Relaxed structures: amorphous Ta80Hf13Si7 oxide

A learned potential made each cell by melting and quenching, and DFT then relaxed it at 0 K.

A cell of the glass, with its volume free (Hf4O72Si2Ta24), relaxed in r2SCAN+rVV10:
102
Lattice="11.1406 0 0 0 11.1406 0 0 0 11.1406" pbc="T T T"
O 2.896 4.079 0.538
O 9.288 9.642 0.527
O 3.877 10.743 0.648
O 5.211 5.37 0.756
Ta 6.956 4.545 0.945
O 0.354 4.276 1.078
O 6.795 10.528 1.051
O 9.035 4.89 1.296
O 10.997 6.837 1.323
Ta 9.465 7.933 1.286
O 5.492 8.075 1.296
O 9.589 2.205 1.398
Hf 8.925 0.274 1.535
Ta 5.119 9.873 1.705
O 6.753 2.885 1.945
Ta 2.072 4.081 2.24
O 7.945 7.631 2.296
O 10.778 0.058 2.379
Ta 10.031 3.705 2.423
O 3.303 8.817 2.406
O 1.443 2.246 2.456
O 6.99 5.383 2.647
O 2.294 5.965 2.633
O 10.161 8.735 3.006
O 7.991 0.656 3.273
O 3.661 3.802 3.279
Ta 3.097 7.43 3.521
O 5.213 10.284 3.529
Ta 0.868 0.751 3.584
O 0.36 4.272 3.639
O 4.919 6.76 3.623
Ta 7.125 2.272 3.676
Ta 6.777 6.903 3.728
O 5.259 1.774 3.83
O 8.719 3.536 3.775
O 2.822 0.547 3.867
O 1.418 7.905 4.509
O 11.04 1.869 4.655
O 6.22 3.909 4.663
O 7.023 8.637 4.688
Ta 4.39 0.286 4.837
Ta 10.709 8.689 4.755
O 0.826 10.272 4.878
Ta 4.291 3.473 5.035
O 7.445 6.001 5.224
O 10.023 6.956 5.207
O 3.712 8.149 5.297
O 2.445 3.362 5.544
O 7.6 2.234 5.731
Hf 0.537 3.588 5.705
O 9.348 9.602 5.947
O 6.161 11.027 5.921
O 4.606 1.845 6.111
Ta 7.525 4.297 6.131
Ta 2.321 9.053 6.115
O 4.509 5.04 6.152
O 3.279 10.657 6.241
O 9.463 4.542 6.316
Ta 7.471 9.545 6.275
Si 10.259 6.019 6.533
O 0.614 5.434 6.552
O 0.447 8.493 6.713
Ta 6.518 1.414 7.281
O 0.491 2.334 7.3
O 6.107 3.437 7.34
O 7.123 8.195 7.421
O 7.201 5.431 7.712
O 9.749 6.852 7.843
O 2.748 8.47 7.856
Ta 5.068 5.104 8
O 7.431 10.907 7.976
O 8.176 2.203 8.239
O 3.214 5.827 8.207
Ta 10.704 9.06 8.319
O 0.062 10.831 8.291
O 5.216 1.276 8.606
Ta 0.98 1.423 8.811
O 5.539 6.738 8.906
Hf 7.933 7.004 8.945
O 8.945 9.043 9.015
O 2.507 0.155 9.177
Ta 2.363 7.132 9.2
O 2.215 2.786 9.459
O 4.552 4.08 9.495
O 0.726 8.359 9.537
O 5.471 10.149 9.777
Ta 8.902 2.492 9.894
O 9.797 4.246 9.862
O 1.07 5.855 9.905
Ta 4.17 0.35 9.982
O 10.785 1.76 10.016
Hf 7.471 10.148 10.008
Si 3.446 3.276 10.389
O 7.02 8.2 10.398
O 7.186 5.813 10.58
O 9.402 6.978 10.611
O 3.595 7.403 10.55
O 8.423 0.722 10.659
O 7.416 3.235 10.705
Ta 10.709 5.532 10.949
Ta 5.503 6.964 10.885
O 4.247 1.987 10.96

A cell of the glass, with its volume free (Hf4O72Si2Ta24), relaxed in r2SCAN+rVV10:
102
Lattice="11.1542 0 0 0 11.1542 0 0 0 11.1542" pbc="T T T"
O 10.211 10.973 0.19
O 7.066 0.446 0.29
Hf 1.424 8.698 0.314
Ta 5.237 0.561 0.613
O 5.39 4.381 0.618
O 7.731 3.344 0.753
O 5.539 8.209 0.903
Si 9.338 3.472 0.994
O 2.87 1.163 1.195
O 11.102 7.636 1.204
Hf 8.799 0.249 1.354
O 9.854 4.932 1.425
Ta 7.36 7.852 1.458
O 8.18 9.461 1.503
Si 6.32 3.461 1.566
O 5.497 2.063 1.812
O 2.672 8.811 1.848
O 4.851 10.459 1.866
O 9.599 2.201 2.014
O 1.287 5.656 2.545
Ta 10.606 6.356 2.509
Ta 4.437 8.567 2.464
O 3.451 3.826 2.552
O 8.577 6.868 2.715
Ta 2.799 2.111 2.801
O 4.046 6.673 2.843
O 1.018 2.371 3.059
O 6.754 3.904 3.052
O 6.323 7.795 3.147
O 9.482 0.011 3.313
Ta 2.84 5.458 3.552
O 6.58 11.076 3.626
O 10.373 4.828 3.923
O 3.418 0.821 4.039
Hf 10.43 1.894 4.017
O 11.048 7.524 4.048
O 4.51 9.431 4.203
O 8.259 1.932 4.526
Ta 7.505 7.172 4.639
O 8.256 8.938 4.68
Ta 8.149 10.796 4.664
Ta 5.022 11.149 4.84
O 0.411 0.491 4.932
Ta 6.874 3.269 4.852
O 6.372 5.408 4.914
O 2.315 6.624 4.941
O 5.541 1.994 4.955
O 3.053 4.145 5.039
O 8.899 6.311 5.467
O 1.857 9.414 5.477
O 10.797 2.963 5.639
Ta 0.919 7.773 5.617
Ta 10.149 4.748 5.751
O 8.388 3.893 6.065
O 6.331 7.536 6.125
O 6.566 10.814 6.098
Ta 1.675 0.05 6.181
O 2.373 1.87 6.308
O 9.026 11.041 6.346
O 3.889 10.921 6.503
O 0.177 5.935 6.61
O 6.132 3.812 6.74
Ta 5.783 5.78 6.78
Ta 2.867 3.569 6.858
O 10.826 8.384 6.887
O 3.91 5.645 7.119
O 1.99 7.347 7.669
O 0.673 10.802 7.689
O 1.332 3.852 7.846
O 7.475 5.688 7.811
Ta 7.752 10.994 7.782
O 7.866 1.794 7.896
Ta 7.882 3.643 7.979
O 4.094 3.223 8.229
O 9.74 3.954 8.276
O 4.113 8.867 8.41
O 7.393 9.116 8.399
Hf 0.038 7.209 8.475
Ta 4.31 10.705 8.462
O 5.995 0.257 8.586
O 2.871 0.809 8.63
O 5.551 6.822 8.624
Ta 3.506 7.042 8.757
O 9.268 7.04 8.772
Ta 7.473 7.345 8.984
O 9.208 10.922 9.001
O 6.551 3.841 9.389
Ta 0.278 3.751 9.508
Ta 10.996 10.791 9.516
O 0.522 1.458 9.55
O 0.386 5.559 9.739
O 0.145 8.845 9.708
O 3.679 5.383 9.787
Ta 4.761 3.871 9.988
O 2.579 7.652 10.312
Ta 2.366 1.292 10.401
O 4.135 10.785 10.43
O 1.904 3.18 10.507
O 4.339 2.086 10.575
O 10.096 3.158 10.766
O 1.52 10.666 10.775
O 7.591 7.103 10.853

A cell of the glass, with its volume free (Hf4O72Si2Ta24), relaxed in r2SCAN+rVV10:
102
Lattice="11.2329 0 0 0 11.2329 0 0 0 11.2329" pbc="T T T"
O 5.486 4.061 0.219
O 1.011 1.535 0.322
O 7.311 2.133 0.394
O 4.138 8.158 0.404
O 6.935 6.908 0.479
O 10.201 11.11 0.46
O 2.297 5.719 0.645
O 9.565 5.613 0.719
Ta 0.375 5.436 0.904
Ta 10.888 9.492 0.985
Ta 3.928 4.784 1.092
O 9.601 2.416 1.554
Ta 5.67 7.913 1.55
Ta 2.081 2.332 1.742
Ta 8.062 5.91 1.747
O 1.301 9.877 1.663
O 3.205 0.882 1.785
O 6.075 9.762 1.815
O 4.861 6.108 1.94
O 0.716 4.002 1.979
O 0.16 7.086 1.988
Ta 7.866 1.981 2.288
O 3.355 3.66 2.439
O 5.978 1.441 2.456
O 7.305 4.325 2.457
O 9.842 9.17 2.567
O 7.369 7.519 2.727
O 8.24 0.207 2.841
O 1.088 1.4 3.089
Hf 2.342 10.825 3.13
O 9.292 5.971 3.282
Ta 5.955 11.039 3.341
O 5.088 7.984 3.481
O 4.213 10.515 3.583
Ta 10.495 7.34 3.738
O 8.002 2.6 4.081
O 2.415 8.806 4.166
O 5.254 3.46 4.292
Ta 9.259 10.257 4.324
O 7.231 9.902 4.391
O 10.215 0.566 4.533
O 3.072 5.954 4.457
Ta 6.984 4.155 4.559
O 6.501 6.036 4.719
Ta 6.919 7.896 4.657
O 8.895 8.092 4.68
O 11.014 9.144 4.739
O 0.347 6.453 4.904
Ta 3.747 7.598 4.89
O 2.835 1.878 5.018
O 1.548 10.98 4.997
O 5.571 0.864 5.08
Hf 0.727 1.695 5.161
O 0.767 3.676 5.494
Ta 4.505 2.282 5.65
O 5.312 8.649 5.71
O 8.293 4.484 5.911
Hf 1.745 5.275 5.909
Ta 1.345 9.289 5.922
O 2.371 7.711 6.344
O 9.055 10.234 6.346
O 3.524 4.209 6.402
O 6.042 3.54 6.59
O 7.44 7.91 6.596
O 4.607 6.711 6.772
O 0.098 1.112 6.941
O 8.227 2.001 7.221
O 2.543 10.266 7.183
Ta 4.989 5.002 7.479
O 0.256 8.875 7.492
O 4.173 1.677 7.567
Hf 9.607 0.682 7.691
Ta 7.919 3.819 7.685
Ta 5.767 8.33 7.669
O 0.882 5.908 7.793
O 5.3 10.143 7.762
Ta 8.84 8.812 7.853
O 6.753 5.49 7.984
O 9.732 4.21 8.21
Ta 3.7 11.112 8.297
O 9.769 7.338 8.53
O 1.623 3.362 8.576
O 7.251 8.701 8.857
O 9.383 10.265 8.859
Ta 0.172 4.426 8.977
O 4.138 4.435 9.039
Ta 0.453 7.621 8.986
O 4.744 7.693 9.15
O 2.506 0.98 9.359
O 7.114 3.341 9.38
O 9.957 1.636 9.455
Ta 3.306 2.669 9.472
O 2.22 7.967 9.596
O 3.744 10.052 9.892
O 5.01 1.925 10.077
Si 3.685 8.459 10.118
O 0.345 5.993 10.16
Si 6.245 2.842 10.649
O 11.05 8.537 10.596
O 11.056 3.758 10.779
Ta 10.466 1.813 11.222
O 2.86 3.244 11.21

A cell of the glass, with its volume free (Hf4O72Si2Ta24), relaxed in r2SCAN+rVV10:
102
Lattice="11.1627 0 0 0 11.1627 0 0 0 11.1627" pbc="T T T"
Hf 10.909 5.78 0.111
O 8.657 9.694 0.183
O 1.338 9.586 0.294
O 4.651 10.482 0.335
O 6.696 6.389 0.441
O 10.273 0.174 0.507
O 6.596 3.831 0.505
Ta 8.227 7.939 0.628
O 0.79 1.896 0.915
Ta 10.073 2.203 0.983
O 9.099 6.124 0.969
O 6.539 8.67 1.117
O 0.715 4.885 1.699
O 0.697 7.403 1.682
Ta 7.606 4.892 1.764
Ta 5.661 10.17 1.933
Ta 9.244 10.554 1.907
O 8.983 3.674 1.954
Ta 1.345 9.229 2.174
O 7.357 10.894 2.217
O 9.056 8.509 2.318
O 9.581 1.197 2.596
O 11.012 10.059 2.723
O 2.559 10.546 2.726
O 4.905 0.53 2.889
Ta 1.061 6.081 3.052
O 7.681 6.464 3.122
O 6.379 4.455 3.191
O 4.98 8.969 3.291
O 2.961 2.504 3.411
O 2.632 5.068 3.512
O 2.335 7.891 3.502
O 10.38 5.91 3.672
Ta 3.334 0.728 3.924
Hf 8.998 7.678 4.292
Si 2.454 3.71 4.365
O 4.773 6.586 4.632
O 0.806 3.453 4.703
Ta 6.521 5.732 4.669
Ta 3.913 8.252 4.668
O 8.561 9.586 4.666
O 11.054 8.455 4.787
O 1.633 0.857 4.988
O 8.376 4.734 5.138
O 3.71 10.255 5.157
O 1.076 5.923 5.267
Ta 10.429 4.744 5.371
O 7.374 7.219 5.426
O 4.446 1.346 5.509
O 9.664 2.878 5.637
O 3.346 3.68 5.736
Ta 0.095 1.62 5.76
O 10.22 0.074 5.932
O 9.912 6.619 6.1
Ta 0.692 7.548 6.136
O 5.987 4.553 6.207
O 2.52 8.125 6.266
O 6.705 10.703 6.306
O 6.695 2.295 6.426
O 4.943 8.607 6.442
Ta 8.628 10.281 6.462
Ta 4.917 10.851 6.61
Ta 7.94 3.669 6.747
Ta 4.808 2.966 6.771
O 10.939 4.537 7.138
O 0.527 2.103 7.427
O 8.922 8.732 7.365
O 8.079 5.335 7.661
O 4.666 1.233 7.864
O 8.667 0.259 8.045
O 3.36 6.278 8.014
O 0.165 7.672 8.006
Ta 3.993 8.084 8.09
O 9.028 2.91 8.206
Hf 9.243 6.819 8.179
O 4.172 3.753 8.394
O 4.479 10.072 8.357
O 6.699 2.846 8.917
Ta 10.803 3.49 8.907
O 2.509 8.632 9.064
O 1.527 3.776 9.225
O 0.119 10.19 9.224
Ta 7.948 1.402 9.338
O 6.084 5.328 9.287
O 10.253 5.442 9.287
Ta 2.772 5.132 9.421
O 5.218 7.712 9.501
O 6.507 0.286 9.685
O 10.69 1.73 9.723
O 7.847 7.407 9.681
Ta 0.7 8.569 9.736
O 2.643 0.458 9.786
Ta 4.506 0.33 9.88
Si 6.397 6.694 10.014
Ta 5.486 3.708 10.181
O 1.557 6.364 10.252
Hf 0.828 0.501 10.569
O 4.649 2.049 10.62
O 10.344 7.726 10.557
O 3.924 4.786 10.821
O 10.428 3.817 10.908
O 8.459 1.81 11.084

A cell of the glass, with its volume free (Hf4O72Si2Ta24), relaxed in r2SCAN+rVV10:
102
Lattice="11.0954 0 0 0 11.0954 0 0 0 11.0954" pbc="T T T"
O 1.564 5.036 0.002
Ta 1.825 8.974 0.034
O 5.4 1.922 0.117
Hf 10.414 6.174 0.222
O 3.228 6.968 0.151
Ta 6.276 0.257 0.357
O 0.797 7.486 0.417
O 2.518 2.484 0.536
O 10.332 4.104 0.571
O 7.68 3.085 0.66
O 7.4 9.712 0.948
Ta 7.735 7.771 0.974
O 5.74 4.788 1.111
O 8.607 5.884 1.267
O 4.838 10.281 1.267
O 0.427 1.857 1.534
O 9.657 0.05 1.687
O 2.489 8.874 1.808
Ta 8.677 3.992 1.853
Hf 2.122 6.14 1.855
O 6.826 0.756 2.16
O 1.923 4.257 2.448
O 0.041 6.31 2.401
O 2.597 0.415 2.478
Ta 2.269 2.401 2.471
O 6.608 7.051 2.508
O 3.961 5.942 2.692
O 8.657 8.547 2.709
Ta 3.746 10.087 2.79
Ta 7.995 10.491 2.784
O 4.101 2.592 3.041
O 9.488 2.763 3.002
Ta 5.71 5.415 3.021
Ta 10.605 1.243 3.148
O 7.313 4.329 3.112
O 4.354 8.467 3.85
O 1.025 2.107 3.936
O 4.76 0.127 4.017
O 1.927 6.685 4.032
O 6.841 9.615 3.987
O 8.825 0.509 4.12
O 0.083 10.764 4.083
Ta 10.91 6.492 4.308
O 9.054 6.618 4.336
Ta 7.524 7.805 4.339
O 10.79 4.55 4.451
Ta 4.992 1.884 4.553
O 2.337 9.6 4.602
O 5.102 4.173 4.694
O 6.831 2.03 4.833
O 6.274 6.381 4.775
Ta 3.074 7.782 5.021
O 0.04 8.336 4.951
Si 0.77 9.789 5.127
O 9.791 2.301 5.772
Ta 8.163 1.245 5.995
O 7.915 8.408 6.037
O 4.056 1.688 6.15
O 4.209 6.761 6.117
Ta 10.796 3.859 6.196
Ta 5.252 5.206 6.262
O 0.202 5.956 6.348
O 1.357 3.183 6.609
O 0.947 10.334 6.666
O 9.002 10.801 6.706
O 6.481 0.271 6.812
O 2.127 8.092 6.774
O 6.956 4.945 7.032
O 4.047 4.235 7.266
O 7.769 2.421 7.457
O 4.246 9.551 7.536
O 9.482 4.304 7.582
O 9.979 8.015 7.619
Ta 8.609 9.241 7.723
Hf 2.93 2.613 7.792
Ta 5 0.349 7.916
Si 7.92 3.966 7.919
Ta 2.319 9.686 7.915
Ta 0.448 6.954 8.006
O 2.841 0.493 8.107
O 2.005 5.88 8.436
O 6.999 8.697 8.505
O 4.843 2.047 8.607
O 4.523 6.768 8.867
O 1.121 8.577 9.031
O 1.657 3.104 9.249
O 10.645 6.047 9.327
O 9.463 10.166 9.271
O 7.289 4.149 9.415
Hf 5.253 8.507 9.437
O 5.608 10.689 9.625
Ta 3.232 5.739 9.826
O 3.264 9.37 9.868
O 4.305 4.222 10.041
O 10.639 1.732 10.162
Ta 9.873 0.164 10.742
O 7.993 0.691 10.726
Ta 6.004 3.644 10.772
Ta 0.87 3.087 10.95
O 6.243 7.667 10.937
O 9.207 7.792 10.931
O 0.563 10.332 11.082

A cell of the glass, with its volume free (Hf4O72Si2Ta24), relaxed in r2SCAN+rVV10:
102
Lattice="11.3439 0 0 0 11.3439 0 0 0 11.3439" pbc="T T T"
O 1.777 7.087 0.251
O 7.137 10.908 0.316
O 8.679 1.72 0.421
O 2.297 2.26 0.495
Ta 6.595 8.415 0.669
Ta 2.003 5.39 0.79
O 6.109 6.603 0.849
Ta 11.084 9.688 0.792
Ta 5.721 4.682 0.859
O 10.357 7.963 0.894
O 5.568 2.579 0.971
O 3.886 4.892 0.979
Ta 5.561 0.785 1.153
O 0.321 4.651 1.341
O 3.115 9.08 1.57
O 3.81 0.461 1.972
O 0.225 1.712 2.013
O 9.027 3.766 2.009
O 6.95 9.143 2.33
O 0.758 10.262 2.266
Ta 2.327 1.968 2.392
O 9.517 10.513 2.381
O 6.555 4.623 2.567
O 6.622 0.505 2.709
O 2.41 5.819 2.696
Ta 10.835 3.563 2.769
Ta 2.855 10.164 3.02
O 3.631 3.074 3.209
O 1.366 3.459 3.292
Hf 10.926 0.304 3.489
Ta 7.919 10.65 3.454
Ta 8.152 4.778 3.645
O 1.939 0.549 3.674
O 8.376 6.747 3.727
O 10.155 4.853 3.93
Ta 2.697 4.682 4.127
O 4.447 9.99 4.076
O 10.726 2.212 4.25
O 1.996 9.205 4.399
O 8.969 0.515 4.464
O 8.038 9.218 4.707
O 8.137 3.338 4.767
O 4.285 5.241 4.975
O 11.271 10.572 5.121
O 1.318 5.544 5.187
O 6.939 5.597 5.346
Ta 7.677 7.462 5.326
O 6.354 11.233 5.297
O 2.148 3.297 5.745
O 5.697 2.821 5.775
O 5.908 8.11 5.823
Hf 9.488 2.261 5.861
Ta 5.096 9.788 5.886
Ta 1.446 9.999 6.06
Ta 5.422 4.66 6.396
O 3.372 9.643 6.523
O 10.538 3.765 6.562
O 1.702 0.465 6.749
Ta 6.197 1.241 6.66
Ta 0.782 4.738 6.813
O 8.852 7.631 6.797
O 4.172 0.994 6.948
O 7.926 1.664 6.976
Ta 2.624 2.125 7.136
O 0.76 8.583 7.074
O 10.427 1.088 7.255
O 11.021 6.169 7.426
O 4.027 3.699 7.558
O 4.89 6.07 7.604
O 6.89 4.425 7.742
O 5.668 10.637 7.678
Ta 10.452 7.899 7.816
O 2.129 5.577 7.917
O 1.266 3.127 8.174
O 10.231 9.82 8.246
O 5.925 1.769 8.676
Ta 10.27 0.227 8.829
Ta 3.7 5.413 8.942
Ta 4.349 0.145 8.973
O 2.998 1.567 9.105
Ta 6.738 3.417 9.251
O 8.474 0.454 9.441
O 8.587 3.16 9.363
O 3.304 10.032 9.363
O 10.317 7.554 9.641
O 0.482 0.85 9.729
O 3.659 7.012 9.878
O 5.123 4.439 10.007
Ta 1.398 2.554 10.13
O 2.235 4.451 10.352
O 11.097 3.193 10.596
O 4.936 0.391 10.712
O 8.121 8.077 10.928
Hf 3.041 8.652 10.89
Si 9.521 7.22 11.025
O 1.109 9.536 10.959
Si 8.455 0.302 11.079
O 7.213 4.168 11.088
O 9.876 10.751 11.104
Hf 9.226 3.646 11.211
O 9.391 5.667 11.214
O 5.061 9.024 11.223
